Relaxed crystal structures

Ca3Cu2Zn2P4 (P-3m1), relaxed in r2SCAN+rVV10:
{"group": "P-3m1", "cell": {"a": 4.003, "c": 14.592}, "sites": [["Ca", "1a", 0, 0, 0], ["Ca", "2c", 0, 0, 0.2679], ["Cu", "2d", "1/3", "2/3", 0.1351], ["Zn", "2d", "1/3", "2/3", 0.5621], ["P", "2d", "1/3", "2/3", 0.3899], ["P", "2d", "1/3", "2/3", 0.8659]]}

YCuZnP2 (P3m1), relaxed in r2SCAN+rVV10:
{"group": "P3m1", "cell": {"a": 3.942, "c": 6.513}, "sites": [["Y", "1a", 0, 0, 0], ["Cu", "1b", "1/3", "2/3", 0.6545], ["Zn", "1c", "2/3", "1/3", 0.3917], ["P", "1b", "1/3", "2/3", 0.2717], ["P", "1c", "2/3", "1/3", 0.758]]}

Sr3Cu2Zn2P4 (P-3m1), relaxed in r2SCAN+rVV10:
{"group": "P-3m1", "cell": {"a": 4.082, "c": 15.508}, "sites": [["Sr", "1a", 0, 0, 0], ["Sr", "2c", 0, 0, 0.2727], ["Cu", "2d", "1/3", "2/3", 0.1368], ["Zn", "2d", "1/3", "2/3", 0.559], ["P", "2d", "1/3", "2/3", 0.3978], ["P", "2d", "1/3", "2/3", 0.8635]]}

Ca2CuZn2P3 (P3m1), relaxed in r2SCAN+rVV10:
{"group": "P3m1", "cell": {"a": 3.99, "c": 10.79}, "sites": [["Ca", "1a", 0, 0, 0], ["Ca", "1a", 0, 0, 0.3684], ["Cu", "1c", "2/3", "1/3", 0.1841], ["P", "1b", "1/3", "2/3", 0.1815], ["P", "1b", "1/3", "2/3", 0.5379], ["Zn", "1c", "2/3", "1/3", 0.6025], ["Zn", "1b", "1/3", "2/3", 0.7695], ["P", "1c", "2/3", "1/3", 0.8358]]}

Sr3CuZnP3 (R3), relaxed in r2SCAN+rVV10:
{"group": "R3", "cell": {"a": 7.235, "c": 12.531}, "sites": [["Sr", "9b", 0.6547, 0.005, 0.1667], ["Cu", "3a", 0, 0, 0.0049], ["Zn", "3a", 0, 0, 0.3293], ["P", "9b", 0.3143, 0.9825, 0.0015]]}

KLiZn2P2 (P-3m1), relaxed in PBE:
{"group": "P-3m1", "cell": {"a": 4.07, "c": 8.383}, "sites": [["Li", "1a", 0, 0, 0], ["K", "1b", 0, 0, 0.5], ["P", "2d", "1/3", "2/3", 0.2061], ["Zn", "2d", "1/3", "2/3", 0.8319]]}

K2BeZnP2 (P-6m2), relaxed in r2SCAN+rVV10:
{"group": "P-6m2", "cell": {"a": 3.912, "c": 10.127}, "sites": [["K", "2g", 0, 0, 0.2514], ["Zn", "1c", "1/3", "2/3", 0], ["P", "1e", "2/3", "1/3", 0], ["Be", "1f", "2/3", "1/3", 0.5], ["P", "1d", "1/3", "2/3", 0.5]]}
